Relaxed structures from a DFT study of Mo on Si's site in GeSi3 (P-4m2)

They can include metastable forms and reference structures, such as a clean host or a free molecule. Learned potentials proposed many of the starting structures, and made any amorphous part.

A periodic cell (Ge24MoSi71, charge -1, atomic moments summing to 0.9 μB), relaxed in r2SCAN:
96
Lattice="7.7711 0 -10.9852 3.8855 11.6566 -5.4926 7.7711 3.8855 10.9852" pbc="T T T"
Si 9.729 9.714 -13.728
Si 9.719 7.77 -12.384
Si 13.6 11.604 -12.391
Si 9.722 11.657 -12.385
Ge 7.771 7.769 -10.983
Ge 11.663 7.772 -10.98
Ge 11.666 11.643 -10.976
Ge 7.778 11.657 -10.985
Si 7.717 1.946 -9.584
Si 7.774 5.825 -9.585
Si 11.652 5.822 -9.588
Si 7.77 9.713 -9.583
Si 11.654 9.708 -9.57
Si 15.533 13.592 -9.589
Mo 9.713 1.948 -8.234
Si 5.837 5.828 -8.233
Si 9.714 5.86 -8.244
Si 5.828 9.716 -8.237
Si 9.716 9.717 -8.242
Si 13.603 9.712 -8.234
Si 5.838 3.886 -6.889
Si 9.719 3.946 -6.889
Si 5.832 7.773 -6.892
Si 9.712 7.789 -6.897
Si 13.597 7.769 -6.893
Si 5.829 11.656 -6.893
Si 9.717 11.657 -6.914
Si 13.599 11.659 -6.894
Ge 3.896 3.885 -5.487
Ge 7.781 3.901 -5.48
Ge 11.653 3.898 -5.475
Ge 3.887 7.774 -5.491
Ge 7.777 7.771 -5.49
Ge 11.653 7.767 -5.489
Ge 7.785 11.662 -5.504
Ge 11.651 11.665 -5.497
Ge 15.545 11.658 -5.493
Si 3.891 1.942 -4.086
Si 7.774 1.941 -4.097
Si 3.885 5.83 -4.089
Si 7.768 5.838 -4.078
Si 11.672 5.833 -4.068
Si 3.891 9.721 -4.098
Si 7.772 9.717 -4.097
Si 11.649 9.719 -4.1
Si 15.543 9.715 -4.09
Si 11.68 13.601 -4.083
Si 15.56 13.602 -4.088
Si 5.838 1.946 -2.752
Si 5.831 9.688 -2.757
Si 13.59 9.727 -2.759
Si 1.95 1.945 -2.739
Si 9.711 1.944 -2.747
Si 1.944 5.827 -2.743
Si 5.83 5.832 -2.748
Si 9.717 5.832 -2.741
Si 13.61 5.839 -2.733
Si 9.71 9.718 -2.749
Si 9.744 13.598 -2.739
Si 13.62 13.603 -2.744
Si 1.946 3.888 -1.399
Si 5.832 3.894 -1.42
Si 9.716 3.886 -1.401
Si 13.598 3.874 -1.421
Si 5.827 7.76 -1.405
Si 9.713 7.776 -1.4
Si 13.599 7.793 -1.413
Si 9.708 11.655 -1.398
Si 13.6 11.66 -1.402
Ge 3.901 3.879 -0.01
Ge 7.767 3.883 -0.002
Ge 11.663 3.888 -0.001
Ge 15.531 3.895 -0.012
Ge 7.768 7.776 0.003
Ge 11.66 7.769 0
Ge 15.534 7.771 -0.01
Ge 7.763 11.64 0.01
Ge 11.653 11.651 0
Si 3.939 1.941 1.403
Si 7.758 5.828 1.401
Si 11.636 5.827 1.411
Si 7.786 9.707 1.422
Si 11.665 9.709 1.408
Si 11.655 13.596 1.402
Si 5.818 5.826 2.747
Si 9.695 5.828 2.75
Si 9.702 13.591 2.732
Si 13.571 5.83 2.756
Si 9.726 9.705 2.759
Si 5.82 3.884 4.094
Si 9.715 3.887 4.096
Si 9.72 7.766 4.102
Si 9.718 11.656 4.088
Ge 7.765 3.887 5.493
Ge 7.77 7.767 5.497
Si 7.779 5.826 6.903

A periodic cell (Ge12MoSi35, net moment 2 μB), relaxed in HSE06:
48
Lattice="-3.8855 -7.7711 -5.4926 3.8855 -7.7711 5.4926 -7.7711 3.8855 5.4926" pbc="T T T"
Si -5.848 -5.836 -2.755
Mo -1.939 -5.815 -2.7
Si -1.949 -11.66 -1.416
Si -1.946 -7.853 -1.351
Si -5.826 -7.769 -1.407
Si -5.83 -3.893 -1.42
Si -1.941 -3.79 -1.34
Ge -0.01 -11.649 -0.013
Ge -7.769 -7.768 -0.003
Ge -3.905 -7.784 0.027
Ge 0.011 -7.784 0.019
Ge -7.768 -3.892 -0.019
Ge -3.907 -3.869 0.019
Si -0.048 -13.608 1.372
Si -3.901 -9.73 1.417
Si -0.001 -9.73 1.406
Si -7.755 -5.824 1.388
Si -3.879 -5.824 1.398
Si 0.001 -5.819 1.387
Si -7.72 -1.941 1.367
Si -3.882 -1.933 1.42
Si 0.008 -1.922 1.417
Si -1.945 -9.71 2.749
Si -9.7 -5.834 2.726
Si -5.821 -5.832 2.745
Si -1.932 -5.817 2.737
Si 1.936 -5.825 2.736
Si -5.843 -9.72 2.754
Si -5.818 -1.938 2.761
Si -1.932 -1.943 2.756
Si -5.839 -11.661 4.088
Si -5.833 -7.773 4.086
Si -1.929 -7.757 4.074
Si 1.936 -7.764 4.076
Si -5.832 -3.891 4.086
Si -1.943 -3.887 4.092
Si -5.828 0.009 4.087
Ge -3.875 -7.763 5.471
Ge 0.003 -7.776 5.495
Ge 3.874 -7.789 5.478
Ge -3.891 -3.889 5.493
Ge 0.001 -3.887 5.495
Ge -7.75 0.028 5.509
Si -3.885 -5.835 6.881
Si -0.018 -5.833 6.888
Si -3.891 -1.943 6.885
Si -5.829 -5.818 8.22
Si -1.953 -5.826 8.236

A periodic cell (Ge12MoSi35, charge -1, net moment 1 μB), relaxed in HSE06:
48
Lattice="-3.8855 -7.7711 -5.4926 3.8855 -7.7711 5.4926 -7.7711 3.8855 5.4926" pbc="T T T"
Si -5.842 -5.839 -2.752
Mo -1.968 -5.805 -2.709
Si -1.946 -11.649 -1.425
Si -5.813 -7.768 -1.397
Si -1.936 -7.811 -1.39
Si -5.816 -3.897 -1.418
Si -1.933 -3.815 -1.371
Ge -3.878 -11.656 0.007
Ge -7.769 -7.766 -0.005
Ge -3.877 -7.788 0.03
Ge -0.004 -7.796 0.017
Ge -7.752 -3.872 -0.016
Ge -3.886 -3.87 0.024
Ge 0.005 -3.847 0.02
Si -0.043 -13.611 1.39
Si -3.904 -9.727 1.427
Si 0.001 -9.739 1.401
Si -7.762 -5.817 1.384
Si -3.881 -5.824 1.404
Si 0.007 -5.821 1.377
Si -7.76 -1.944 1.412
Si -3.893 -1.935 1.428
Si 0.01 -1.913 1.417
Si -1.939 -9.718 2.747
Si -9.702 -5.82 2.731
Si -5.826 -5.827 2.744
Si -1.923 -5.815 2.733
Si 1.934 -5.825 2.739
Si -5.845 -9.727 2.761
Si -5.831 -1.933 2.763
Si -1.931 -1.934 2.755
Si -5.834 -11.669 4.094
Si -5.829 -7.77 4.084
Si -1.93 -7.758 4.064
Si 1.936 -7.775 4.068
Si -5.838 -3.887 4.091
Si -1.936 -3.883 4.09
Si -5.839 0.008 4.093
Ge -7.783 -7.777 5.473
Ge -3.867 -7.788 5.474
Ge 0.001 -7.778 5.494
Ge 3.869 -7.777 5.475
Ge -3.889 -3.893 5.491
Si -3.889 -5.845 6.875
Si -0.015 -5.836 6.893
Si -3.89 -1.944 6.884
Si -5.83 -5.828 8.219
Si -1.957 -5.829 8.235

A periodic cell (Ge12MoSi35, charge -2), relaxed in HSE06:
48
Lattice="-3.8855 -7.7711 -5.4926 3.8855 -7.7711 5.4926 -7.7711 3.8855 5.4926" pbc="T T T"
Si -5.823 -5.841 -2.761
Mo -1.966 -5.809 -2.755
Si -1.929 -11.641 -1.427
Si -5.797 -7.764 -1.39
Si -1.912 -7.734 -1.381
Si -5.798 -3.907 -1.414
Si -1.909 -3.9 -1.365
Ge -3.86 -11.659 0.014
Ge -0.006 -11.661 -0.006
Ge -7.755 -7.759 0.006
Ge -3.853 -7.788 0.034
Ge 0.01 -7.8 0.034
Ge -7.729 -3.877 -0.003
Ge -3.86 -3.87 0.027
Ge 0.021 -3.84 0.032
Ge -0.009 -0.022 -0.012
Si -0.021 -13.62 1.379
Si -3.894 -9.728 1.434
Si 0.029 -9.743 1.42
Si -7.755 -5.816 1.407
Si -3.868 -5.823 1.41
Si 0.023 -5.817 1.381
Si -7.766 -1.948 1.422
Si -3.873 -1.937 1.437
Si 0.042 -1.915 1.433
Si -1.906 -5.816 2.739
Si 1.957 -9.75 2.77
Si -5.833 -9.73 2.775
Si -1.923 -9.723 2.754
Si -9.687 -5.789 2.774
Si -5.808 -5.83 2.756
Si 1.94 -5.827 2.755
Si -5.816 -1.933 2.756
Si -1.91 -1.933 2.764
Si -5.818 -11.671 4.11
Si -5.819 -7.77 4.099
Si -1.919 -7.757 4.071
Si 1.952 -7.788 4.065
Si -5.827 -3.884 4.098
Si -1.925 -3.884 4.102
Si -5.825 0.003 4.1
Ge -3.851 -7.788 5.489
Ge 0.019 -7.778 5.499
Ge -3.882 -3.898 5.506
Si -3.888 -5.848 6.897
Si -0.005 -5.838 6.905
Si -3.882 -1.942 6.896
Si -1.948 -5.829 8.247

A periodic cell (Ge12MoSi35, charge +2), relaxed in HSE06:
48
Lattice="-3.8855 -7.7711 -5.4926 3.8855 -7.7711 5.4926 -7.7711 3.8855 5.4926" pbc="T T T"
Si -3.429 -5.838 -3.75
Si -5.662 -5.842 -2.755
Si -2.142 -7.923 -1.483
Si -2.126 -3.724 -1.455
Si -5.843 -7.773 -1.428
Si -5.812 -3.894 -1.445
Si -1.894 -11.723 -1.323
Ge -7.763 -3.955 -0.072
Ge -3.874 -11.671 0.01
Ge -3.97 -7.803 0.055
Ge -3.968 -3.867 0.052
Ge -11.569 -3.822 0.114
Si -7.861 -1.938 1.22
Si -3.888 -9.749 1.429
Si -0.024 -9.687 1.361
Si -7.783 -5.846 1.382
Si -3.893 -5.833 1.407
Si -0.019 -5.82 1.398
Si -0.092 -1.977 1.355
Si -3.988 -1.916 1.416
Si -1.934 -9.701 2.744
Si -9.752 -5.976 2.673
Si -5.851 -5.835 2.734
Si -1.948 -5.811 2.739
Si -5.832 -9.72 2.758
Si -2.013 -1.96 2.755
Si -5.96 -1.941 2.789
Mo -9.036 -1.939 3.284
Si -5.842 -11.661 4.087
Si -5.835 -7.772 4.09
Si -1.898 -7.754 4.065
Si -5.83 -3.904 4.083
Si -1.94 -3.891 4.098
Si -5.829 0.025 4.068
Si 1.995 -7.704 4.182
Ge -3.858 -7.696 5.42
Ge -7.818 -3.82 5.397
Ge -7.806 -0.06 5.388
Ge 0.008 -7.757 5.504
Ge -3.883 -3.881 5.49
Ge -3.889 -0.015 5.48
Ge -7.68 -7.848 5.607
Si -3.839 -5.818 6.889
Si 0.107 -5.829 6.905
Si -3.877 -1.947 6.891
Si -1.878 -5.82 8.221
Si -5.811 -5.678 8.179
Si -5.817 -1.943 8.231

A periodic cell (Ge12MoSi35, charge +1, net moment 1 μB), relaxed in HSE06:
48
Lattice="-3.8855 -7.7711 -5.4926 3.8855 -7.7711 5.4926 -7.7711 3.8855 5.4926" pbc="T T T"
Si -3.533 -5.852 -3.797
Si -5.691 -5.834 -2.728
Si -2.174 -7.961 -1.444
Si -5.849 -7.778 -1.41
Si -5.827 -3.883 -1.418
Si -2.112 -3.707 -1.405
Si -1.886 -11.725 -1.329
Ge -3.869 -11.671 0.014
Ge -7.771 -3.914 -0.036
Ge -3.987 -7.812 0.082
Ge -3.963 -3.865 0.066
Ge -11.574 -3.837 0.101
Si -7.756 -1.943 1.308
Si -3.901 -9.759 1.448
Si -0.024 -9.67 1.357
Si -7.753 -5.838 1.38
Si -3.877 -5.835 1.421
Si -0.016 -5.809 1.376
Si -0.028 -1.973 1.378
Si -3.882 -1.913 1.422
Si -9.709 -5.968 2.686
Si -5.833 -5.831 2.748
Si -1.929 -5.819 2.747
Si -5.844 -1.926 2.721
Si -5.844 -9.732 2.769
Si -1.934 -9.697 2.751
Si -1.937 -1.958 2.761
Mo -9.206 -1.961 3.244
Si -5.835 -11.673 4.092
Si -5.82 -7.776 4.091
Si -1.906 -7.758 4.084
Si -5.821 -3.872 4.053
Si -1.931 -3.892 4.1
Si -5.826 0.007 4.057
Si 2 -7.714 4.16
Ge -7.822 -3.814 5.375
Ge -7.802 -0.021 5.39
Ge 0.024 -7.754 5.505
Ge -3.862 -7.735 5.457
Ge -3.889 -3.885 5.487
Ge -3.902 -0.012 5.486
Ge -7.678 -7.831 5.6
Si -3.838 -5.824 6.886
Si 0.103 -5.827 6.912
Si -3.884 -1.949 6.889
Si -1.881 -5.826 8.225
Si -5.813 -5.704 8.182
Si -5.825 -1.945 8.229

A periodic cell (Ge12MoSi35, net moment 2 μB), relaxed in DD-RSH-CAM:
48
Lattice="-3.8855 -7.7711 -5.4926 3.8855 -7.7711 5.4926 -7.7711 3.8855 5.4926" pbc="T T T"
Si -5.846 -5.836 -2.757
Mo -1.938 -5.814 -2.695
Si -1.948 -11.66 -1.422
Si -1.947 -7.853 -1.358
Si -5.825 -7.769 -1.413
Si -5.83 -3.893 -1.426
Si -1.942 -3.789 -1.345
Ge -3.884 -11.658 0.002
Ge -0.01 -11.65 -0.012
Ge -7.769 -7.768 -0.004
Ge -3.905 -7.784 0.027
Ge 0.01 -7.784 0.018
Ge -7.768 -3.891 -0.018
Ge -3.907 -3.87 0.02
Si -0.043 -13.608 1.38
Si -3.902 -9.73 1.423
Si -0.002 -9.73 1.41
Si -7.754 -5.824 1.392
Si -3.879 -5.824 1.403
Si 0.001 -5.819 1.391
Si -7.724 -1.94 1.374
Si -3.884 -1.934 1.427
Si 0.008 -1.922 1.423
Si -1.945 -9.709 2.749
Si -9.699 -5.834 2.724
Si -5.821 -5.832 2.745
Si -1.931 -5.817 2.736
Si 1.936 -5.825 2.736
Si -5.844 -9.721 2.755
Si -5.821 -1.938 2.761
Si -1.932 -1.943 2.756
Si -5.839 -11.662 4.083
Si -5.833 -7.774 4.082
Si -1.929 -7.757 4.069
Si 1.936 -7.765 4.071
Si -5.832 -3.891 4.081
Si -1.942 -3.887 4.087
Si -5.828 0.01 4.081
Ge -3.875 -7.763 5.472
Ge 0.003 -7.777 5.495
Ge 3.874 -7.788 5.479
Ge -3.89 -3.889 5.493
Ge -7.75 0.028 5.508
Si -3.885 -5.835 6.886
Si -0.017 -5.833 6.892
Si -3.891 -1.943 6.89
Si -5.829 -5.819 8.218
Si -1.953 -5.826 8.236

A periodic cell (Ge12MoSi35, charge -1, net moment 1 μB), relaxed in DD-RSH-CAM:
48
Lattice="-3.8855 -7.7711 -5.4926 3.8855 -7.7711 5.4926 -7.7711 3.8855 5.4926" pbc="T T T"
Si -5.839 -5.839 -2.753
Mo -1.971 -5.803 -2.703
Si -1.945 -11.648 -1.43
Si -5.812 -7.767 -1.403
Si -1.936 -7.81 -1.397
Si -5.817 -3.897 -1.424
Si -1.932 -3.814 -1.377
Ge -3.877 -11.655 0.008
Ge -7.768 -7.766 -0.006
Ge -3.876 -7.787 0.029
Ge -0.004 -7.795 0.017
Ge -7.752 -3.871 -0.015
Ge -3.886 -3.871 0.023
Ge 0.007 -3.846 0.019
Si -0.038 -13.611 1.397
Si -3.905 -9.726 1.433
Si 0 -9.739 1.405
Si -7.761 -5.816 1.388
Si -3.881 -5.824 1.41
Si 0.008 -5.82 1.381
Si -7.768 -1.945 1.422
Si -3.895 -1.936 1.434
Si 0.009 -1.913 1.423
Si -1.94 -9.717 2.747
Si -9.701 -5.82 2.729
Si -5.826 -5.828 2.744
Si -1.922 -5.815 2.733
Si 1.934 -5.825 2.739
Si -5.846 -9.728 2.761
Si -5.835 -1.934 2.763
Si -1.933 -1.935 2.755
Si -5.833 -11.669 4.088
Si -5.829 -7.77 4.078
Si -1.931 -7.758 4.059
Si 1.936 -7.775 4.063
Si -5.838 -3.888 4.085
Si -1.936 -3.883 4.085
Si -5.838 0.009 4.086
Ge -7.782 -7.778 5.474
Ge -3.867 -7.79 5.475
Ge 0.001 -7.779 5.494
Ge 3.87 -7.778 5.476
Ge -3.889 -3.893 5.491
Si -3.889 -5.847 6.88
Si -0.013 -5.836 6.898
Si -3.89 -1.944 6.888
Si -5.829 -5.828 8.216
Si -1.956 -5.829 8.234

A periodic cell (Ge12MoSi35, charge -2), relaxed in DD-RSH-CAM:
48
Lattice="-3.8855 -7.7711 -5.4926 3.8855 -7.7711 5.4926 -7.7711 3.8855 5.4926" pbc="T T T"
Si -5.821 -5.841 -2.761
Mo -1.969 -5.808 -2.756
Si -1.928 -11.638 -1.433
Si -5.797 -7.764 -1.395
Si -1.911 -7.727 -1.388
Si -5.799 -3.907 -1.419
Si -1.909 -3.906 -1.371
Ge -3.858 -11.659 0.014
Ge -0.006 -11.661 -0.005
Ge -7.755 -7.759 0.005
Ge -3.851 -7.787 0.033
Ge 0.01 -7.8 0.034
Ge -7.73 -3.876 -0.001
Ge -3.86 -3.871 0.026
Ge 0.022 -3.839 0.03
Ge -0.009 -0.023 -0.011
Si -0.017 -13.62 1.385
Si -3.895 -9.727 1.439
Si 0.028 -9.743 1.425
Si -7.754 -5.816 1.411
Si -3.868 -5.823 1.415
Si 0.024 -5.816 1.385
Si -7.772 -1.949 1.431
Si -3.874 -1.938 1.443
Si 0.041 -1.915 1.439
Si -1.905 -5.816 2.739
Si 1.957 -9.755 2.77
Si -5.834 -9.73 2.775
Si -1.924 -9.722 2.754
Si -9.686 -5.785 2.774
Si -5.808 -5.831 2.756
Si 1.939 -5.827 2.757
Si -5.819 -1.933 2.756
Si -1.91 -1.934 2.764
Si -5.818 -11.671 4.105
Si -5.818 -7.771 4.095
Si -1.919 -7.757 4.067
Si 1.952 -7.79 4.059
Si -5.827 -3.884 4.092
Si -1.925 -3.884 4.097
Si -5.825 0.004 4.093
Ge -3.851 -7.789 5.491
Ge 0.02 -7.779 5.5
Ge -3.882 -3.899 5.506
Si -3.888 -5.849 6.902
Si -0.004 -5.838 6.91
Si -3.883 -1.942 6.901
Si -1.947 -5.828 8.247

A periodic cell (Ge12MoSi35, charge +2), relaxed in DD-RSH-CAM:
48
Lattice="-3.8855 -7.7711 -5.4926 3.8855 -7.7711 5.4926 -7.7711 3.8855 5.4926" pbc="T T T"
Si -3.417 -5.838 -3.739
Si -5.654 -5.842 -2.759
Si -2.142 -7.922 -1.495
Si -5.811 -3.895 -1.453
Si -2.126 -3.726 -1.465
Si -5.842 -7.772 -1.435
Si -1.891 -11.724 -1.325
Ge -7.762 -3.954 -0.073
Ge -3.873 -11.671 0.01
Ge -3.968 -7.803 0.053
Ge -3.966 -3.866 0.051
Ge -11.569 -3.817 0.12
Si -7.871 -1.939 1.229
Si -3.888 -9.749 1.436
Si -0.022 -9.686 1.364
Si -7.783 -5.845 1.388
Si -3.893 -5.833 1.412
Si -0.02 -5.819 1.4
Si -0.094 -1.979 1.359
Si -3.993 -1.916 1.425
Si -1.932 -9.701 2.744
Si -9.754 -5.979 2.672
Si -5.851 -5.834 2.735
Si -1.948 -5.81 2.739
Si -5.833 -9.72 2.76
Si -2.014 -1.96 2.754
Si -5.969 -1.941 2.788
Mo -9.038 -1.939 3.289
Si -5.845 -11.662 4.083
Si -5.837 -7.772 4.087
Si -1.897 -7.754 4.059
Si -5.833 -3.904 4.078
Si -1.939 -3.89 4.093
Si -5.83 0.026 4.063
Si 1.997 -7.702 4.18
Ge -3.857 -7.698 5.421
Ge -7.824 -3.82 5.394
Ge -7.81 -0.06 5.384
Ge 0.009 -7.758 5.505
Ge -3.884 -3.882 5.49
Ge -3.888 -0.014 5.479
Ge -7.68 -7.853 5.613
Si -3.837 -5.819 6.894
Si 0.111 -5.829 6.912
Si -3.877 -1.946 6.896
Si -1.875 -5.82 8.22
Si -5.81 -5.675 8.179
Si -5.818 -1.943 8.229

A periodic cell (Ge12MoSi35, charge +1, net moment 1 μB), relaxed in DD-RSH-CAM:
48
Lattice="-3.8855 -7.7711 -5.4926 3.8855 -7.7711 5.4926 -7.7711 3.8855 5.4926" pbc="T T T"
Si -3.524 -5.851 -3.786
Si -5.686 -5.835 -2.734
Si -2.174 -7.963 -1.453
Si -5.848 -7.776 -1.417
Si -5.827 -3.886 -1.426
Si -2.113 -3.707 -1.416
Si -1.884 -11.727 -1.332
Ge -3.868 -11.671 0.014
Ge -7.77 -3.912 -0.037
Ge -3.986 -7.813 0.082
Ge -3.962 -3.864 0.065
Ge -11.574 -3.832 0.106
Si -7.765 -1.943 1.318
Si -0.021 -9.669 1.362
Si -7.752 -5.836 1.385
Si -3.877 -5.834 1.426
Si -0.018 -5.809 1.376
Si -0.027 -1.974 1.382
Si -3.883 -1.913 1.431
Si -3.901 -9.759 1.457
Si -9.708 -5.972 2.684
Si -5.833 -5.831 2.748
Si -1.928 -5.818 2.746
Si -5.85 -1.926 2.72
Si -5.846 -9.732 2.772
Si -1.931 -9.698 2.751
Si -1.934 -1.958 2.761
Mo -9.211 -1.962 3.249
Si -5.837 -11.674 4.09
Si -5.822 -7.776 4.089
Si -1.905 -7.757 4.078
Si -5.824 -3.871 4.05
Si -1.931 -3.892 4.096
Si -5.827 0.007 4.052
Si 2.001 -7.711 4.157
Ge -7.828 -3.817 5.372
Ge -7.805 -0.02 5.386
Ge 0.025 -7.756 5.506
Ge -3.861 -7.738 5.456
Ge -3.89 -3.886 5.487
Ge -3.902 -0.011 5.485
Ge -7.679 -7.836 5.604
Si -3.837 -5.826 6.89
Si 0.105 -5.827 6.918
Si -3.884 -1.949 6.894
Si -1.881 -5.825 8.224
Si -5.811 -5.7 8.181
Si -5.827 -1.945 8.226
